Relaxed structures from a DFT study of an O vacancy near the interface of SiO2 on the polar faces of GaN

They can include metastable forms and reference structures, such as a clean host or a free molecule. Learned potentials proposed many of the starting structures, and made any amorphous part.

A periodic cell (Ga79H6N75O72Si33), relaxed in r2SCAN:
265
Lattice="11.4786 0 0 -0.4415 11.4701 0 0.483 -0.349 25.1699" pbc="T T T"
N 2.325 8.868 0.437
N 8.432 7.247 0.494
N 4.586 11.153 0.622
N 9.377 4.222 0.686
N 6.244 4.917 0.737
N 3.213 5.767 0.698
N 0.113 6.527 0.685
N 5.388 8.049 0.658
N 1.886 0.491 0.814
N 1.006 3.499 0.829
N 10.713 9.6 0.787
N 7.71 10.386 0.83
N 10.306 1.218 0.882
N 7.194 1.959 0.889
N 4.11 2.757 0.982
Ga 1.878 7.114 1.246
Ga 10.245 7.774 1.231
Ga 4.051 9.378 1.226
Ga 11.123 4.781 1.338
Ga 8.009 5.469 1.259
Ga 7.176 8.582 1.316
Ga 1.049 10.101 1.27
Ga 6.755 0.151 1.392
Ga 3.706 0.917 1.365
Ga 8.976 2.467 1.422
Ga 2.756 4.031 1.431
Ga 4.987 6.236 1.358
Ga 0.559 1.728 1.476
Ga 5.88 3.222 1.523
Ga 9.453 10.916 1.471
N 8.052 5.523 3.247
N 1.89 7.071 3.238
N 10.242 7.803 3.222
N 4.09 9.345 3.225
N 6.747 0.149 3.345
N 3.67 0.915 3.334
N 11.141 4.752 3.299
N 4.978 6.284 3.3
N 7.178 8.563 3.267
N 1.016 10.097 3.251
N 0.577 1.702 3.399
N 8.947 2.464 3.375
N 5.864 3.218 3.436
N 2.758 4.005 3.363
N 9.412 10.869 3.397
Ga 3.206 5.799 3.94
Ga 0.113 6.55 3.889
Ga 8.5 7.289 3.924
Ga 5.405 8.074 3.921
Ga 2.338 8.842 3.916
Ga 10.741 9.567 3.927
Ga 1.9 0.397 3.953
Ga 10.283 1.193 4.01
Ga 7.188 1.928 4.006
Ga 4.076 2.707 3.998
Ga 0.99 3.499 3.984
Ga 9.371 4.267 3.95
Ga 6.308 5.026 3.974
Ga 7.631 10.339 3.963
Ga 4.538 11.104 3.961
N 1.888 0.396 5.909
N 7.17 1.932 5.941
N 4.071 2.71 5.948
N 0.99 3.478 5.917
N 9.366 4.261 5.903
N 6.298 5.02 5.922
N 3.223 5.78 5.888
N 0.119 6.539 5.865
N 8.499 7.294 5.889
N 5.42 8.065 5.893
N 2.343 8.845 5.883
N 10.742 9.573 5.885
N 7.631 10.338 5.919
N 4.54 11.107 5.923
N 10.281 1.178 5.958
Ga 8.935 2.467 6.532
Ga 2.744 4.01 6.55
Ga 11.142 4.748 6.522
Ga 1.899 7.055 6.496
Ga 10.265 7.807 6.527
Ga 9.411 10.833 6.538
Ga 6.751 0.143 6.565
Ga 3.644 0.908 6.551
Ga 0.589 1.687 6.558
Ga 5.853 3.232 6.551
Ga 8.049 5.525 6.583
Ga 4.977 6.287 6.569
Ga 7.183 8.562 6.565
Ga 4.105 9.326 6.567
Ga 1.009 10.095 6.567
N 1.924 7.052 8.427
N 6.76 0.143 8.523
N 3.638 0.908 8.505
N 0.603 1.674 8.517
N 8.917 2.459 8.46
N 5.84 3.233 8.5
N 2.715 4.016 8.493
N 11.136 4.722 8.467
N 8.029 5.515 8.55
N 4.984 6.278 8.533
N 10.258 7.805 8.483
N 7.193 8.563 8.532
N 4.122 9.321 8.543
N 1.011 10.098 8.547
N 9.43 10.816 8.49
Ga 10.264 1.179 9.013
Ga 0.154 6.527 8.996
Ga 7.16 1.952 9.131
Ga 4.046 2.734 9.064
Ga 9.368 4.225 9.124
Ga 2.329 8.801 9.141
Ga 4.541 11.137 9.125
Ga 1.903 0.401 9.226
Ga 0.972 3.466 9.179
Ga 6.26 4.989 9.236
Ga 3.209 5.779 9.175
Ga 8.507 7.289 9.195
Ga 5.455 8.033 9.204
Ga 10.744 9.549 9.204
Ga 7.67 10.346 9.168
N 10.23 1.184 10.891
N 0.219 6.522 10.863
N 3.985 2.76 10.95
N 7.121 1.955 11.082
N 9.352 4.205 11.063
N 3.221 5.768 11.099
N 2.367 8.801 11.092
N 7.736 10.367 11.118
N 4.531 11.152 11.109
N 0.897 3.432 11.203
N 6.212 4.954 11.249
N 8.505 7.27 11.176
N 5.48 8.051 11.227
N 10.789 9.487 11.247
N 1.925 0.406 11.289
Ga 4.123 9.341 11.482
Ga 11.101 4.842 11.6
Ga 6.794 0.159 11.709
Ga 3.745 1.048 11.747
Ga 0.432 1.575 11.698
Ga 8.918 2.415 11.666
Ga 5.716 3.117 11.729
Ga 10.345 7.596 11.667
Ga 9.534 10.907 11.679
Ga 2.714 4.001 11.79
Ga 8.013 5.448 11.765
Ga 1.888 7 11.784
Ga 7.266 8.618 11.89
Ga 1.092 10.034 11.928
Ga 4.911 6.265 11.957
O 10.628 6.026 13.058
O 10.95 0.314 13.186
O 4.875 2.019 13.212
H 2.726 3.932 13.314
H 1.669 6.935 13.292
O 6.634 -0.169 13.45
O 8.93 1.98 13.429
O 8.175 5.293 13.555
O 7.393 8.932 13.686
O 1.474 9.766 13.676
O 4.815 6.35 13.785
Si 9.596 5.564 14.242
Si 9.814 0.916 14.253
Si 7.063 10.35 14.411
Si 4.95 2.391 14.821
O 8.489 11.112 14.755
O 6.055 3.602 14.877
O 3.183 8.064 14.889
O 10.116 4.234 14.976
Si 2.385 9.47 14.959
O 3.532 10.628 15.009
Si 3.938 6.65 15.111
O 3.496 2.892 15.323
O 2.812 5.472 15.292
O 9.617 6.815 15.271
O 10.575 1.664 15.466
O 0.966 3.494 15.668
O 6.1 10.228 15.724
O 5.407 1.175 15.778
Si 10.881 3.189 15.938
Si 2.481 4.011 15.906
O 7.37 5.814 16.033
Si 4.73 11.051 16.023
Si 6.776 4.285 16.163
O 1.533 9.492 16.321
Si 8.517 6.923 16.438
O 4.779 6.752 16.537
O 7.901 3.266 16.706
O 8.19 8.502 16.661
O 10.519 9.831 16.91
O 5.623 4.412 17.302
O 10.343 3.317 17.48
O 2.616 4.114 17.488
Si 9.024 9.617 17.51
O 4.249 10.728 17.537
Si 0.523 9.569 17.553
O 8.117 10.946 17.702
Si 5.268 5.903 17.856
O 9.118 6.447 17.865
Si 8.809 3.173 18.054
O 0.583 8.183 18.411
O 0.958 10.801 18.535
O 6.601 6.404 18.686
O 8.534 1.794 18.836
Si 2.74 4.832 18.908
O 4.062 5.78 18.922
Si 8.003 0.28 19.015
O 9.348 9.148 19.034
O 8.356 4.341 19.095
Si 8.138 5.95 19.062
Si 4.43 11.2 19.082
O 6.417 0.186 19.202
O 1.453 5.762 19.213
O 3.995 1.082 19.298
Si 1.025 7.255 19.669
O 2.875 3.594 19.912
Si 1.222 -0.199 20.086
O 4.002 9.973 20.094
Si 3.152 2.057 20.289
O 1.694 1.323 20.374
O 2.327 7.906 20.384
Si 9.44 10.081 20.366
O 8.164 11.064 20.363
O 8.605 6.606 20.458
O 10.703 11.078 20.454
O 11.242 7.085 20.696
Si 2.874 9.272 21.094
O 1.632 10.323 21.073
Si 9.771 7.349 21.306
O 9.504 8.938 21.491
O 4.043 2.249 21.621
O 5.251 0.047 22.399
Si 4.838 1.539 22.812
O 9.637 6.779 22.842
O 1.189 7.694 23.436
O 5.535 8.993 23.374
O 6.091 2.267 23.548
O 4.917 4.494 23.506
O 11.061 4.636 23.523
O 2.308 5.041 23.545
O 9.786 2.265 23.602
O 8.365 4.463 23.627
O 6.92 6.593 23.621
Si 2.435 8.71 23.559
O 1.101 1.131 23.677
O 4.218 6.934 23.735
O 7.752 -0.237 23.782
O 8.213 8.659 23.804
O 1.926 10.255 23.782
Ga 5.566 10.732 23.823
O 9.878 10.662 23.798
Ga 0.766 5.954 23.892
Si 8.48 7.073 23.93
O 3.664 1.232 23.952
Si 9.796 3.807 24.03
Ga 6.607 4.035 23.96
Ga 10.839 0.904 24.08
Si 3.754 5.392 24.074
Si 5.683 7.592 24.062
Si 2.356 0.329 24.227
Si 8.414 10.187 24.228
H 11.136 9.358 24.939
H 7.637 1.58 25.033
H 1.51 3.113 24.974
H 4.647 2.423 25.137

A periodic cell (Ga79H6N75O72Si33, charge +2), relaxed in r2SCAN:
265
Lattice="11.4786 0 0 -0.4415 11.4701 0 0.483 -0.349 25.1699" pbc="T T T"
N 8.425 7.198 0.477
N 9.386 4.147 0.641
N 4.572 11.082 0.618
N 1.873 0.322 0.653
N 6.238 4.879 0.738
N 3.205 5.724 0.723
N 0.108 6.447 0.729
N 5.368 8.013 0.666
N 2.304 8.744 0.724
N 10.351 1.141 0.818
N 1.021 3.422 0.789
N 10.707 9.516 0.805
N 7.698 10.337 0.85
N 7.202 1.906 0.876
N 4.093 2.67 0.952
Ga 8.018 5.405 1.257
Ga 10.228 7.693 1.278
Ga 7.183 8.525 1.347
Ga 6.742 0.109 1.41
Ga 3.698 0.839 1.368
Ga 0.608 1.639 1.423
Ga 8.992 2.402 1.405
Ga 2.767 3.954 1.439
Ga 11.115 4.688 1.357
Ga 4.993 6.187 1.394
Ga 1.837 6.961 1.433
Ga 4.093 9.338 1.358
Ga 0.992 10.026 1.407
Ga 5.875 3.164 1.51
Ga 9.447 10.846 1.484
N 8.057 5.468 3.232
N 10.239 7.747 3.246
N 6.737 0.102 3.347
N 3.651 0.855 3.315
N 0.594 1.637 3.338
N 8.96 2.403 3.342
N 11.141 4.687 3.298
N 4.975 6.239 3.315
N 1.879 6.998 3.344
N 7.174 8.511 3.279
N 4.092 9.295 3.291
N 1.003 10.048 3.316
N 5.862 3.168 3.417
N 2.763 3.952 3.354
N 9.41 10.822 3.391
Ga 1.897 0.356 4.001
Ga 10.295 1.144 4.013
Ga 7.193 1.884 4.009
Ga 4.08 2.653 4.006
Ga 0.994 3.436 3.987
Ga 9.369 4.207 3.96
Ga 6.312 4.972 3.986
Ga 3.219 5.728 3.999
Ga 0.087 6.479 3.956
Ga 8.492 7.232 3.953
Ga 5.414 8.019 3.978
Ga 2.336 8.789 3.988
Ga 10.716 9.512 3.98
Ga 7.624 10.297 3.985
Ga 4.537 11.069 4.003
N 1.882 0.363 5.928
N 10.284 1.144 5.946
N 7.172 1.897 5.934
N 4.069 2.669 5.942
N 0.986 3.435 5.908
N 9.362 4.222 5.897
N 6.298 4.983 5.921
N 3.226 5.736 5.919
N 0.108 6.495 5.899
N 8.493 7.256 5.9
N 5.418 8.027 5.921
N 2.339 8.809 5.921
N 10.733 9.535 5.91
N 7.627 10.303 5.925
N 4.535 11.075 5.94
Ga 8.935 2.433 6.546
Ga 11.136 4.7 6.549
Ga 1.896 7.012 6.532
Ga 6.75 0.114 6.587
Ga 3.641 0.876 6.581
Ga 0.582 1.655 6.587
Ga 5.852 3.197 6.563
Ga 2.737 3.966 6.572
Ga 8.048 5.486 6.605
Ga 4.982 6.247 6.606
Ga 10.253 7.769 6.566
Ga 7.182 8.528 6.598
Ga 4.105 9.293 6.606
Ga 1 10.062 6.607
Ga 9.404 10.805 6.563
N 1.92 7.029 8.447
N 6.756 0.123 8.531
N 3.633 0.886 8.516
N 0.594 1.657 8.527
N 8.916 2.443 8.464
N 5.836 3.215 8.499
N 2.702 3.994 8.5
N 11.13 4.696 8.481
N 10.251 7.785 8.504
N 7.189 8.543 8.55
N 9.424 10.801 8.5
N 8.028 5.495 8.557
N 4.983 6.258 8.554
N 4.121 9.3 8.563
N 1.005 10.078 8.567
Ga 10.257 1.162 9.036
Ga 0.148 6.504 9.019
Ga 7.158 1.936 9.14
Ga 4.039 2.717 9.069
Ga 4.537 11.118 9.15
Ga 1.894 0.388 9.247
Ga 0.963 3.445 9.213
Ga 9.364 4.209 9.154
Ga 3.205 5.755 9.197
Ga 8.502 7.27 9.224
Ga 5.453 8.014 9.239
Ga 2.328 8.78 9.164
Ga 10.733 9.531 9.229
Ga 7.666 10.328 9.19
Ga 6.263 4.971 9.255
N 10.22 1.183 10.906
N 3.972 2.762 10.942
N 0.213 6.517 10.877
N 7.119 1.954 11.077
N 9.345 4.21 11.091
N 3.218 5.76 11.115
N 2.367 8.791 11.104
N 7.732 10.362 11.131
N 4.525 11.146 11.129
N 0.883 3.428 11.225
N 8.5 7.27 11.19
N 1.916 0.411 11.281
N 6.218 4.954 11.253
N 5.478 8.047 11.255
N 10.776 9.489 11.258
Ga 4.118 9.334 11.521
Ga 11.093 4.848 11.633
Ga 6.793 0.162 11.708
Ga 3.736 1.053 11.736
Ga 0.417 1.572 11.739
Ga 8.909 2.417 11.68
Ga 5.714 3.127 11.718
Ga 10.341 7.595 11.694
Ga 9.528 10.912 11.701
Ga 2.705 3.995 11.807
Ga 8.009 5.454 11.804
Ga 1.883 6.993 11.801
Ga 7.268 8.616 11.918
Ga 1.085 10.039 11.904
Ga 4.911 6.253 11.972
O 10.616 6.085 13.072
O 10.972 0.374 13.202
O 4.898 2.122 13.188
H 2.701 3.937 13.33
H 1.648 6.918 13.305
O 8.931 2.018 13.446
O 6.665 -0.15 13.45
O 8.168 5.384 13.601
O 1.444 9.807 13.649
O 7.43 8.953 13.711
O 4.827 6.283 13.799
Si 9.83 0.97 14.273
Si 9.599 5.641 14.276
Si 7.101 10.381 14.418
O 3.284 8.136 14.7
Si 4.986 2.547 14.774
O 6.068 3.772 14.836
O 8.526 11.145 14.762
Si 2.445 9.513 14.855
O 3.562 10.71 14.859
O 10.133 4.297 14.968
Si 3.938 6.701 15.082
O 3.531 2.993 15.322
O 9.651 6.879 15.325
O 2.784 5.56 15.35
O 10.565 1.73 15.496
O 5.513 1.301 15.637
O 0.971 3.546 15.688
O 6.109 10.297 15.718
Si 2.483 4.072 15.926
Si 4.761 11.196 15.851
Si 10.879 3.26 15.951
Si 6.761 4.472 16.129
O 7.345 6.014 16.056
O 1.638 9.415 16.243
O 4.723 6.891 16.532
Si 8.549 7.06 16.481
O 7.889 3.463 16.687
O 8.344 8.658 16.746
O 10.652 10.025 16.863
O 5.579 4.549 17.25
O 4.17 11.067 17.344
Si 0.577 9.412 17.43
O 10.32 3.426 17.488
O 2.613 4.101 17.521
Si 9.177 9.82 17.532
O 8.167 11.073 17.705
Si 5.192 6.017 17.837
O 9.065 6.556 17.932
Si 8.775 3.321 18.04
O 0.349 7.908 18.043
O 6.506 6.508 18.699
O 1.254 10.258 18.67
O 8.473 1.935 18.801
Si 4.816 0.005 18.876
Si 2.685 4.881 18.907
O 3.971 5.871 18.894
Si 7.99 0.413 18.98
O 6.386 0.295 19.136
O 8.3 4.451 19.122
Si 8.033 6.051 19.076
O 9.666 9.52 19.076
O 1.348 5.732 19.226
O 3.903 1.303 19.273
Si 0.803 7.225 19.447
O 3.774 10.194 19.696
Si 2.242 9.724 19.858
O 2.805 3.715 20.005
O 2.038 8.131 20.026
O 8.641 -0.218 20.346
Si 3.206 2.227 20.403
O 8.437 6.752 20.478
Si 9.499 10.308 20.482
O 11.085 7.165 20.564
O 11.146 -0.153 20.996
O 1.828 1.508 20.956
O 1.694 10.384 21.248
Si 9.659 7.457 21.258
Si 1.163 0.152 21.48
O 9.422 9.049 21.493
O 4.28 2.437 21.595
O 5.368 0.125 22.372
Si 4.883 1.583 22.791
O 9.594 6.845 22.8
O 1.162 0.268 23.228
O 5.485 8.957 23.325
O 10.096 2.244 23.479
O 11.022 4.701 23.482
O 4.99 4.827 23.473
O 8.376 4.318 23.577
O 2.297 4.982 23.564
O 6.889 6.557 23.638
O 1.354 7.649 23.575
O 5.976 2.368 23.685
O 2.742 9.92 23.727
O 7.728 -0.255 23.817
O 3.556 1.18 23.77
O 8.088 8.631 23.822
O 9.837 10.547 23.809
Ga 5.536 10.696 23.794
Ga 0.762 5.915 23.946
O 3.975 7.146 23.861
Si 8.463 7.067 23.921
Si 9.839 3.758 23.987
Ga 6.599 4.11 23.97
Si 2.59 -0.058 24.091
Ga 10.848 0.755 24.066
Si 3.698 5.419 24.125
Si 5.694 7.608 24.086
Si 2.658 8.339 24.153
Si 8.359 10.14 24.261
H 1.556 3.117 24.937
H 7.618 1.525 25.023
H 11.136 9.264 24.958
H 4.686 2.352 25.109

A periodic cell (Ga79H6N75O72Si33, charge +1, net moment 1 μB), relaxed in r2SCAN:
265
Lattice="11.4786 0 0 -0.4415 11.4701 0 0.483 -0.349 25.1699" pbc="T T T"
N 8.419 7.211 0.484
N 4.574 11.083 0.641
N 9.373 4.161 0.665
N 6.229 4.883 0.732
N 3.196 5.725 0.728
N 0.098 6.445 0.738
N 5.362 8.014 0.674
N 2.295 8.742 0.735
N 1.911 0.32 0.774
N 10.337 1.148 0.845
N 1.016 3.415 0.809
N 10.71 9.527 0.817
N 7.195 1.914 0.882
N 7.694 10.344 0.856
N 4.107 2.68 0.974
Ga 8.008 5.416 1.251
Ga 10.225 7.705 1.272
Ga 7.177 8.538 1.342
Ga 6.742 0.112 1.409
Ga 3.703 0.844 1.389
Ga 0.599 1.622 1.435
Ga 8.994 2.398 1.4
Ga 2.762 3.95 1.439
Ga 11.109 4.684 1.36
Ga 4.985 6.189 1.39
Ga 1.831 6.965 1.431
Ga 4.083 9.342 1.358
Ga 0.997 10.032 1.432
Ga 5.88 3.174 1.516
Ga 9.445 10.863 1.477
N 8.052 5.474 3.237
N 3.662 0.862 3.348
N 11.14 4.689 3.309
N 4.971 6.241 3.318
N 1.876 6.997 3.349
N 10.238 7.749 3.25
N 7.171 8.515 3.282
N 4.089 9.297 3.301
N 1.002 10.042 3.346
N 6.738 0.106 3.356
N 0.591 1.64 3.366
N 8.954 2.407 3.353
N 5.864 3.174 3.427
N 2.761 3.953 3.362
N 9.409 10.82 3.399
Ga 8.491 7.236 3.947
Ga 1.899 0.358 4.004
Ga 10.292 1.146 4.01
Ga 7.193 1.887 4.01
Ga 4.082 2.657 4.012
Ga 0.992 3.435 3.99
Ga 9.364 4.208 3.956
Ga 6.311 4.977 3.985
Ga 3.216 5.728 3.996
Ga 0.085 6.481 3.953
Ga 5.412 8.021 3.973
Ga 2.335 8.786 3.993
Ga 10.713 9.514 3.982
Ga 7.626 10.3 3.98
Ga 4.54 11.071 4.008
N 1.885 0.362 5.94
N 7.171 1.898 5.94
N 0.989 3.436 5.918
N 9.363 4.223 5.902
N 6.298 4.984 5.926
N 3.226 5.736 5.922
N 0.11 6.496 5.904
N 8.494 7.256 5.902
N 5.419 8.027 5.923
N 2.341 8.807 5.932
N 10.734 9.534 5.92
N 7.628 10.304 5.928
N 10.284 1.144 5.954
N 4.071 2.672 5.954
N 4.538 11.073 5.951
Ga 8.936 2.432 6.541
Ga 11.137 4.7 6.546
Ga 1.897 7.012 6.532
Ga 6.753 0.114 6.585
Ga 3.643 0.876 6.581
Ga 0.584 1.654 6.585
Ga 5.854 3.198 6.564
Ga 2.739 3.967 6.574
Ga 8.048 5.486 6.6
Ga 4.982 6.247 6.602
Ga 10.255 7.769 6.563
Ga 7.184 8.529 6.591
Ga 4.106 9.292 6.606
Ga 1.002 10.061 6.607
Ga 9.405 10.805 6.56
N 6.76 0.123 8.533
N 3.636 0.885 8.522
N 0.599 1.653 8.533
N 8.919 2.439 8.464
N 5.839 3.213 8.504
N 2.707 3.993 8.505
N 11.135 4.694 8.482
N 1.925 7.029 8.451
N 10.256 7.781 8.505
N 7.193 8.541 8.546
N 9.429 10.797 8.501
N 8.029 5.491 8.558
N 4.985 6.256 8.554
N 4.122 9.299 8.568
N 1.009 10.075 8.573
Ga 10.261 1.159 9.032
Ga 0.154 6.502 9.014
Ga 7.162 1.935 9.138
Ga 4.043 2.714 9.071
Ga 9.367 4.204 9.145
Ga 4.541 11.117 9.145
Ga 0.968 3.441 9.21
Ga 3.208 5.754 9.198
Ga 8.506 7.266 9.214
Ga 5.456 8.013 9.229
Ga 2.33 8.779 9.17
Ga 10.738 9.528 9.228
Ga 7.671 10.326 9.18
Ga 1.899 0.383 9.251
Ga 6.262 4.969 9.253
N 10.226 1.177 10.904
N 3.979 2.756 10.947
N 0.225 6.515 10.873
N 7.123 1.953 11.079
N 9.352 4.201 11.082
N 3.223 5.757 11.117
N 2.372 8.793 11.116
N 7.739 10.358 11.121
N 4.532 11.146 11.123
N 0.893 3.421 11.226
N 8.506 7.26 11.18
N 5.483 8.047 11.239
N 1.923 0.401 11.296
N 6.214 4.952 11.259
N 10.784 9.481 11.261
Ga 4.127 9.336 11.51
Ga 11.102 4.84 11.618
Ga 6.801 0.156 11.7
Ga 3.743 1.046 11.744
Ga 0.424 1.564 11.735
Ga 8.916 2.41 11.678
Ga 5.716 3.119 11.722
Ga 10.347 7.587 11.685
Ga 9.533 10.903 11.693
Ga 2.714 3.99 11.807
Ga 8.012 5.446 11.784
Ga 1.89 6.99 11.805
Ga 7.272 8.608 11.895
Ga 1.088 10.031 11.934
Ga 4.911 6.264 11.971
O 10.622 6.071 13.051
O 10.979 0.353 13.193
O 4.892 2.087 13.193
H 2.728 3.925 13.33
H 1.673 6.924 13.312
O 6.67 -0.168 13.439
O 8.934 1.991 13.44
O 8.176 5.338 13.577
O 7.434 8.929 13.685
O 1.417 9.777 13.687
O 4.801 6.409 13.791
Si 9.607 5.601 14.245
Si 9.834 0.941 14.263
Si 7.102 10.351 14.398
O 8.528 11.114 14.739
Si 4.984 2.493 14.786
O 6.061 3.723 14.842
O 3.571 10.685 14.841
O 10.164 4.253 14.91
O 3.161 8.119 14.899
Si 2.395 9.543 14.931
Si 3.927 6.711 15.117
O 2.818 5.518 15.314
O 9.651 6.835 15.292
O 3.541 2.948 15.35
O 10.58 1.697 15.481
O 0.999 3.508 15.643
O 5.511 1.251 15.654
O 6.11 10.251 15.691
Si 10.91 3.232 15.909
Si 2.498 4.052 15.919
Si 4.761 11.141 15.86
O 7.357 5.926 16.03
Si 6.776 4.392 16.139
O 1.603 9.659 16.327
Si 8.529 7.004 16.43
O 4.77 6.834 16.537
O 8.228 8.591 16.62
O 7.917 3.38 16.665
O 10.543 9.943 16.823
O 5.619 4.492 17.28
O 10.368 3.433 17.44
Si 9.061 9.72 17.449
O 4.189 10.957 17.352
O 2.588 4.151 17.509
Si 0.521 9.647 17.5
O 8.144 11.041 17.624
Si 5.249 5.975 17.848
O 9.098 6.547 17.875
Si 8.836 3.279 18.006
O 0.512 8.202 18.263
O 0.915 10.808 18.578
O 6.574 6.471 18.695
O 8.613 1.888 18.774
Si 4.879 -0.023 18.861
Si 8.028 0.395 18.916
Si 2.704 4.919 18.905
O 4.032 5.857 18.903
O 6.431 0.386 19.021
Si 8.112 6.019 19.049
O 9.408 9.276 18.981
O 8.354 4.416 19.067
O 4 1.303 19.193
O 1.411 5.848 19.203
Si 0.961 7.356 19.57
O 4.021 10.162 19.768
O 2.836 3.723 19.966
Si 1.218 -0.131 20.11
Si 3.106 2.164 20.241
O 2.265 8.093 20.195
O 1.655 1.417 20.29
Si 9.419 10.168 20.34
O 8.154 11.166 20.277
O 8.577 6.651 20.459
O 10.724 11.098 20.561
O 11.211 7.243 20.658
Si 2.976 9.438 20.777
O 1.766 10.491 21.08
Si 9.727 7.435 21.277
O 9.371 9.006 21.457
O 3.944 2.25 21.624
O 5.339 0.105 22.348
Si 4.784 1.542 22.777
O 9.617 6.848 22.826
O 5.478 8.975 23.348
O 1.161 0.489 23.529
O 11.018 4.664 23.498
O 4.987 4.872 23.471
O 9.978 2.215 23.565
O 5.915 2.404 23.558
O 8.36 4.354 23.599
O 2.29 4.991 23.568
O 6.888 6.585 23.633
O 1.335 7.638 23.591
O 7.693 -0.241 23.842
O 8.094 8.65 23.827
O 2.653 9.954 23.779
O 9.819 10.575 23.809
Ga 5.502 10.72 23.806
O 3.655 1.115 23.93
Ga 6.577 4.099 23.95
Si 8.461 7.088 23.924
O 3.962 7.162 23.875
Ga 10.926 0.77 24.04
Si 9.811 3.746 24.007
Ga 0.744 5.902 23.952
Si 3.687 5.439 24.129
Si 5.681 7.616 24.092
Si 2.515 -0.001 24.175
Si 2.628 8.367 24.153
Si 8.354 10.169 24.257
H 7.635 1.52 25.028
H 1.541 3.077 24.955
H 11.148 9.293 24.969
H 4.669 2.334 25.128
